Relaxed surfaces of LaCsTa2O7 (Pmc21)

Miller indices refer to the conventional cell with roughly a = 11.2 Å, b = 5.5 Å, c = 5.5 Å. A slab's termination, or an adsorbate's site, needn't be the most stable one. Unless it was free, the lattice is the bulk crystal's, which may come from another functional.

A (100) slab (2 Cs, 2 La, 14 O and 4 Ta atoms), relaxed in r2SCAN:
22
Lattice="5.5135 0 0 0 5.4963 0 0 0 27.782" pbc="T T F"
Cs 4.318 2.726 8.726
O 1.607 2.739 9.85
O 3.918 5.477 9.843
Ta 4.118 0.001 11.607
Ta 1.4 2.75 11.612
O 5.382 1.518 11.815
O 0.089 4.234 11.838
O 2.678 1.317 12.201
O 2.827 4.064 12.196
O 4.439 0.049 13.89
La 4.199 2.681 13.887
O 1.075 2.797 13.892
La 1.314 5.43 13.895
O 2.687 1.316 15.586
O 2.836 4.065 15.581
O 5.425 1.486 15.944
O 0.131 4.266 15.967
Ta 4.114 0.001 16.17
Ta 1.396 2.749 16.175
O 1.596 2.729 17.939
O 3.907 5.487 17.932
Cs 1.196 5.474 19.056

A (122) slab (12 Cs, 12 La, 84 O and 24 Ta atoms), relaxed in r2SCAN with the first 48 atoms held:
132
Lattice="7.7851 0 0 3.9048 23.1339 0 0 0 27.9393" pbc="T T F"
O 8.596 14.715 11.92
Cs 2.916 4.807 12.027
Cs 6.759 4.799 12.075
O 4.994 18.023 12.191
O 8.596 17.975 12.476
Ta 4.87 19.741 12.63
O 4.999 8.401 12.691
O 8.662 8.743 12.748
Ta 8.74 19.737 12.653
O 6.815 20.325 12.657
O 10.707 19.945 12.825
La 2.912 10.435 12.939
O 8.987 22.017 12.851
La 6.711 10.419 13.031
O 2.91 0.543 13.229
O 8.662 12.095 13.32
O 4.681 21.948 13.257
Ta 0.965 1.103 13.397
Ta 4.835 1.099 13.42
O 4.999 12.436 13.379
O 6.803 0.846 13.513
O 1.089 2.87 13.554
O 4.691 2.821 13.839
Cs 2.916 16.047 13.946
Cs 6.759 16.038 13.994
O 1.089 6.129 14.11
O 4.691 6.08 14.395
Ta 8.75 7.847 14.548
Ta 4.835 7.843 14.571
O 2.91 8.431 14.575
O 4.999 19.641 14.609
O 6.803 8.051 14.743
O 8.662 19.982 14.667
O 5.082 10.123 14.769
La 6.711 21.659 14.949
La 10.697 21.675 14.857
O 2.91 11.783 15.147
O 4.757 0.2 15.239
O 8.561 10.053 15.175
O 1.094 0.542 15.298
Ta 4.835 12.339 15.338
Ta 8.75 12.343 15.316
O 6.803 12.086 15.432
O 8.874 14.109 15.472
O 4.691 14.06 15.757
Cs 2.855 4.144 15.912
Cs 6.796 4.152 15.864
O 8.874 17.368 16.028
O 4.821 19.502 7.81
O 8.87 19.487 7.756
Cs 6.867 5.283 8.174
O 4.897 22.829 8.176
O 8.77 22.81 8.283
O 4.999 2.902 8.644
O 0.873 2.884 8.678
Ta 8.79 20.899 8.795
Ta 4.891 20.958 8.79
O 8.737 9.456 8.945
O 4.896 9.538 8.99
O 6.835 21.09 9.118
O 10.731 21.129 9.151
Ta 0.973 1.253 9.329
La 6.849 11.056 9.327
Ta 4.892 1.295 9.354
La 2.945 11.021 9.447
O 4.889 12.564 9.497
O 8.735 12.753 9.526
Cs 3.056 17.669 9.494
O 2.926 1.077 9.645
O 6.826 0.966 9.671
O 5.156 6.779 10.242
Cs 6.979 16.599 10.274
O 8.502 6.792 10.421
Ta 4.904 8.507 10.633
Ta 8.75 8.555 10.65
O 8.804 20.458 10.74
O 2.94 8.659 10.809
O 4.862 20.693 10.798
O 6.823 9.179 10.85
O 9.118 10.745 11.169
La 6.877 22.307 11.297
O 0.966 0.815 11.358
O 4.888 1.047 11.377
O 4.623 10.693 11.387
O 6.825 12.336 11.39
Ta 4.9 12.998 11.389
Ta 8.764 12.982 11.439
La 10.729 22.295 11.355
O 2.946 12.793 11.522
O 5.104 14.773 11.463
O 10.677 19.751 16.448
O 4.574 17.312 16.461
Ta 8.722 19.096 16.548
O 8.85 7.85 16.579
O 4.753 8.116 16.603
La 6.763 9.788 16.611
Ta 4.81 19.082 16.592
O 6.769 19.254 16.623
O 5.096 21.385 16.594
La 2.838 9.776 16.651
O 8.375 21.332 16.815
O 10.677 22.942 16.999
O 4.757 11.394 17.172
O 8.846 11.66 17.237
O 2.868 0.27 17.323
Ta 0.9 0.442 17.345
Ta 4.83 0.398 17.331
O 5.081 2.168 17.515
O 0.627 2.179 17.694
Cs 2.716 15.514 17.702
O 6.781 7.903 18.19
O 2.899 7.917 18.405
O 8.869 19.303 18.447
Cs 6.668 14.356 18.507
O 4.762 19.508 18.475
La 6.749 21.074 18.502
Ta 8.717 7.636 18.594
Ta 4.848 7.682 18.628
La 10.634 21.034 18.593
O 6.781 11.049 18.743
O 2.894 10.892 18.915
O 4.758 22.553 18.981
O 8.84 22.645 19.031
Ta 4.83 11.113 19.177
Ta 8.73 11.181 19.164
O 8.619 6.031 19.312
O 4.936 6.05 19.28
O 8.641 9.266 19.646
Cs 6.727 3.66 19.785
O 4.939 9.242 19.776
O 4.881 12.559 20.172
O 8.664 12.58 20.222
